Relaxed surfaces of TiP2Se6 (Fdd2)

Miller indices refer to the conventional cell with roughly a = 11.8 Å, b = 8.2 Å, c = 22.2 Å. A slab's termination, or an adsorbate's site, needn't be the most stable one. Unless it was free, the lattice is the bulk crystal's, which may come from another functional.

A (111) slab (8 P, 24 Se and 4 Ti atoms), relaxed in r2SCAN with the first 10 atoms held:
36
Lattice="7.1325 0 0 -2.3758 11.6968 0 0 0 27.5574" pbc="T T F"
Se -1.089 9.639 11.858
Se 2.585 11.549 12.448
Se 0.989 1.106 13.17
P 6.021 1.215 13.768
Se 5.091 3.211 13.79
Se 0.83 5.103 14.44
Se 4.664 6.427 14.927
Se 1.089 8.487 15.695
P 5.863 0.575 15.902
Ti 5.942 4.402 15.887
Se 0.877 4.257 7.985
Se 3.178 6.825 8.221
Se -0.036 8.072 8.606
Se 3.436 10.346 9.286
Se 1.982 0.914 9.66
P 0.902 2.851 9.684
Ti 1.236 6.108 9.744
P 3.645 8.217 9.835
Se 5.999 2.137 10.138
P -1.321 8.024 10.368
Ti 7.128 0.012 10.996
Se 1.816 4.133 11.236
Se -0.881 6.077 11.237
Se 2.481 7.517 11.545
P 1.29 6.339 16.165
Se 4.532 10.391 16.222
Se 3.772 0.178 16.464
P 3.446 6.162 16.723
Se -0.327 2.243 16.986
Se 3.934 4.2 17.508
Ti 2.388 9.749 17.451
Se 0.088 5.574 17.816
Se 3.643 7.719 18.296
Se 0.161 9.789 18.903
Se 3.346 10.638 19.733
P 1.347 10.51 20.544

A (010) slab (12 P, 36 Se and 6 Ti atoms), relaxed in r2SCAN:
54
Lattice="11.6493 0 0 -5.8247 11.2033 0 0 0 29.3684" pbc="T T F"
Se 5.026 5.893 7.671
Se 5.818 9.52 7.897
P 5.067 7.588 8.845
Se 8.448 0.414 9.189
Se 8.978 4.007 9.612
Se -3.071 7.328 9.709
Ti 4.67 10.298 9.882
Se 3.246 8.259 9.953
P 9.298 2.002 10.416
P 6.569 7.539 10.538
Se -0.333 1.324 10.894
Se -0.245 5.874 11.364
Ti -2.813 5.637 11.608
Se 6.301 9.488 11.599
Se 6.02 1.78 11.796
Se -0.135 9.448 11.772
Se 6.289 5.846 11.88
P 8.133 1.971 12.33
P -0.533 7.519 12.75
Se 8.717 3.803 13.384
Se 8.57 0.206 13.523
Se 3.419 0.24 13.55
Se -2.53 7.24 13.601
Ti 0.162 11.187 13.623
Se 2.938 7.154 13.688
Se 3.438 3.829 13.931
P 0.921 7.492 14.461
P 3.833 1.891 14.907
Se 0.525 9.431 15.438
Se 5.85 1.552 15.68
Ti 3.075 5.585 15.745
Se 0.383 1.638 15.767
Se 0.507 5.841 15.818
Se 5.658 5.807 15.845
Se 5.804 9.405 15.985
P 2.38 1.917 16.619
P 5.22 7.573 17.038
Se 9.202 0.245 17.488
Se 2.778 3.847 17.596
Se 3.107 7.381 17.572
Ti 0.1 0.035 17.76
Se 9.213 3.886 17.769
Se 2.668 0.272 18.005
Se -3.246 6.926 18.474
P 9.481 1.937 18.831
P 6.386 7.603 18.952
Se 6.159 2.657 19.415
Ti 7.582 4.697 19.487
Se -0.158 1.726 19.659
Se 6.066 9.609 19.757
Se 5.536 6.016 20.18
P 7.98 1.987 20.523
Se 8.73 3.919 21.471
Se 7.939 0.292 21.698

A (111) slab (8 P, 24 Se and 4 Ti atoms), relaxed in r2SCAN with the first 13 atoms held:
36
Lattice="7.1325 0 0 -2.3758 11.6968 0 0 0 26.9293" pbc="T T F"
Se -1.089 9.639 11.207
Se 2.585 11.549 11.798
Se 0.989 1.106 12.52
P 6.021 1.215 13.117
Se 5.091 3.211 13.14
Se 0.83 5.103 13.79
Se 4.664 6.427 14.277
Se 1.089 8.487 15.045
Ti 5.942 4.402 15.237
P 5.863 0.575 15.252
P 1.299 6.346 15.51
Se 4.547 10.407 15.604
Se 3.763 0.154 15.691
Se 3.116 6.893 7.601
Se -0.004 8.076 7.984
P 1.076 2.54 8.501
Se 3.463 10.416 8.565
Se 2.181 0.706 9.219
Se 6.098 2.065 9.2
P 3.656 8.321 9.16
Ti 1.325 6.378 9.385
P -1.318 8.062 9.741
Se 1.902 4.102 9.984
Ti 0.046 0.151 10.272
Se -0.905 6.06 10.541
Se 2.547 7.727 11.008
P 3.454 6.174 16.077
Se -0.361 2.247 16.362
Ti 2.386 9.768 16.772
Se 3.938 4.211 16.862
Se 0.091 5.585 17.156
Se 3.645 7.73 17.633
Se 0.18 9.625 18.256
Se 3.33 10.775 19.02
P 1.352 10.516 19.798
Se 0.719 11.068 21.659

A (110) slab (16 P, 48 Se and 8 Ti atoms), relaxed in r2SCAN with the first 28 atoms held:
72
Lattice="7.1325 0 0 0 22.4066 0 0 0 29.2798" pbc="T T F"
Se 5.841 9.462 11.6
Se 2.166 11.462 11.584
P 3.64 1.943 11.845
P 6.051 7.545 12.662
Ti 3.561 5.605 12.959
Ti 7.128 11.206 12.959
P 1.072 7.545 13.257
P 3.482 1.943 14.073
Se 1.282 9.462 14.318
Se 4.956 11.462 14.334
Se 1.541 5.86 14.547
Se 4.84 7.268 14.461
Se 1.382 1.666 14.614
Se 4.412 3.861 14.626
Se 0.984 12.87 14.666
Se 5.086 15.064 14.654
Se 0.825 17.063 14.733
Se 4.659 18.471 14.819
Se 4.542 0.258 14.946
Se 1.084 20.666 14.962
P 6.016 13.147 15.206
P 1.294 18.748 16.023
Ti 2.371 0.003 16.321
Ti 5.937 16.808 16.321
P 3.448 18.748 16.618
P 5.858 13.147 17.435
Se 0.2 0.258 17.696
Se 3.658 20.666 17.679
P 5.907 1.284 6.987
Se 3.892 1.17 7.753
Se 3.364 16.733 8.246
Se 0.165 18.097 8.326
Se 7.063 0.207 8.447
Se 3.599 20.429 8.365
Se 1.223 14.142 8.8
P 3.821 18.492 9.441
Ti 4.814 22.154 9.77
Ti 1.436 16.443 9.932
P 5.977 18.458 10.019
P 1.173 13.321 10.861
Se 2.641 0.163 11.061
Se 6.084 20.401 11.093
Se 5.734 1.655 11.216
Se 2.689 3.833 11.281
Se 6.193 12.904 11.349
Se 2.659 18.311 11.274
Se 5.564 5.866 11.364
Se 6.43 16.804 11.351
Se 2.282 7.262 11.459
Se 2.045 15.041 11.949
Se 0.321 3.837 17.331
Se 0.084 18.465 17.821
Se 3.305 1.7 17.931
Se 3.068 5.6 17.928
Se 3.935 17.07 17.916
Se 6.839 7.107 18.006
Se 6.809 15.037 17.999
Se 3.765 12.858 18.064
Se 3.414 9.198 18.187
Se 6.857 11.366 18.218
P 1.193 2.118 18.418
Ti 0.93 5.24 19.348
P 3.521 7.255 19.261
Ti 4.684 10.95 19.51
P 5.678 7.289 19.839
Se 1.143 2.939 20.479
Se 2.435 11.41 20.833
Se 5.899 9.226 20.915
Se 6.135 5.53 21.033
Se 2.201 6.894 20.954
Se 5.606 12.373 21.527
P 3.592 12.487 22.293

A (011) slab (12 P, 36 Se and 6 Ti atoms), relaxed in r2SCAN with the first 20 atoms held:
54
Lattice="11.6493 0 0 0 11.9356 0 0 0 27.1854" pbc="T T F"
P 5.117 4.541 11.48
P 9.445 10.508 11.48
Se 3.09 4.015 12.108
Se 11.472 9.983 12.108
Se 8.56 3.95 12.284
Se 6.002 9.918 12.284
P 6.532 3.944 13.103
P 8.029 9.912 13.103
Se 11.304 1.996 13.52
Se 3.258 7.964 13.52
Ti 8.737 1.711 13.554
Ti 5.825 7.679 13.554
Se 6.17 1.906 13.764
Se 8.391 7.874 13.764
Se 6.092 5.403 14.691
Se 8.47 11.371 14.691
Se 11.382 5.261 15.078
Se 3.179 11.229 15.078
P 10.942 3.121 15.344
P 3.62 9.089 15.344
Se 3.004 1.349 7.845
Se 11.558 7.316 7.845
Se 3.052 5.358 8.424
Se 11.509 11.326 8.424
P 1.045 5.922 9.145
P 1.867 11.89 9.145
Ti 2.777 3.132 9.672
Se 5.425 3.308 9.709
Se 0.322 3.894 9.666
Ti 0.136 9.1 9.672
Se 9.137 9.276 9.709
Se 2.59 9.862 9.666
Se 1.805 1.167 10.989
Se 1.107 7.135 10.989
Se 8.964 0.723 11.243
Se 5.598 6.691 11.243
Se 8.937 2.605 16.014
Se 5.624 8.573 16.014
Se 2.786 2.654 16.317
Se 0.126 8.622 16.317
P 0.699 2.583 17.002
P 2.214 8.551 17.002
Se 5.531 0.857 17.29
Se 9.031 6.824 17.29
Ti 2.936 0.329 17.36
Ti 11.625 6.297 17.36
Se 0.399 0.537 17.662
Se 2.513 6.504 17.662
Se 0.173 4.06 18.565
Se 2.739 10.028 18.565
P 5.42 1.266 19.399
P 9.142 7.234 19.399
Se 3.332 0.986 19.878
Se 11.229 6.954 19.878
